Relaxed structures: Fm-3m K2O(110) on Pm-3m CsBr(110)

1 cell of K2O(110) on 1 of CsBr(110), with [1-10] along [001]; the film is strained by −4.6% and −4.6% in the plane and +4.2% along its normal. The learned potential PET-MAD placed the film on the substrate, for up to three pairs of terminations. DFT then relaxed up to 6 Å on each side of the interface, with the rest of the substrate held and the rest of the film rigid, and the same atoms of each slab alone.

The interface (6 Br, 6 Cs, 18 K and 9 O atoms), relaxed in r2SCAN+rVV10:
39
Lattice="4.2709 0 0 0 6.04 0 0 0 50.4" pbc="T T F"
Br 2.135 6.035 6.847
Cs 0 3.019 6.86
Cs 0.011 0.009 9.871
Br 2.127 3.018 9.864
Br 2.135 0 12.9
Cs 0 3.02 12.9
Cs 0 0 15.92
Br 2.135 3.02 15.92
Br 2.142 0.004 18.95
Cs 0.006 3.024 18.931
Cs 0.015 0.009 21.984
Br 2.146 3.028 21.963
K 2.169 1.528 24.837
K 2.171 4.535 24.835
O 0.035 0.01 24.948
O 2.172 3.03 27.147
K 0.036 1.495 27.189
K 0.036 4.561 27.188
O 0.037 0.012 29.532
K 2.172 1.55 29.502
K 2.172 4.518 29.505
K 0.037 1.496 31.836
O 2.173 3.032 31.836
K 0.037 4.567 31.837
O 0.038 0.012 34.168
K 2.173 1.547 34.169
K 2.173 4.516 34.169
K 0.037 1.496 36.501
O 2.173 3.032 36.5
K 0.037 4.567 36.501
O 0.038 0.012 38.832
K 2.173 1.547 38.833
K 2.173 4.516 38.833
K 0.036 1.504 41.136
K 0.036 4.561 41.135
O 2.17 3.032 41.265
O 0.034 0.014 43.277
K 2.173 1.486 43.559
K 2.177 4.583 43.555

The strained slab of Fm-3m K2O(110) alone (18 K and 9 O atoms), relaxed in r2SCAN+rVV10:
27
Lattice="4.2709 0 0 0 6.04 0 0 0 32" pbc="T T F"
K 2.175 1.482 6.621
K 2.178 4.579 6.618
O 0.037 0.008 6.91
O 2.177 3.028 8.91
K 0.043 1.497 9.048
K 0.044 4.554 9.047
K 2.177 1.553 11.331
K 2.178 4.518 11.336
O 0.042 0.011 11.393
K 0.043 1.495 13.66
O 2.179 3.03 13.659
K 0.043 4.566 13.66
O 0.044 0.01 15.991
K 2.179 1.546 15.992
K 2.179 4.515 15.992
K 0.043 1.495 18.324
O 2.179 3.03 18.323
K 0.043 4.566 18.324
O 0.044 0.01 20.656
K 2.179 1.546 20.657
K 2.179 4.515 20.656
K 0.042 1.503 22.959
K 0.041 4.559 22.959
O 2.176 3.031 23.088
O 0.04 0.012 25.101
K 2.179 1.485 25.382
K 2.183 4.582 25.379
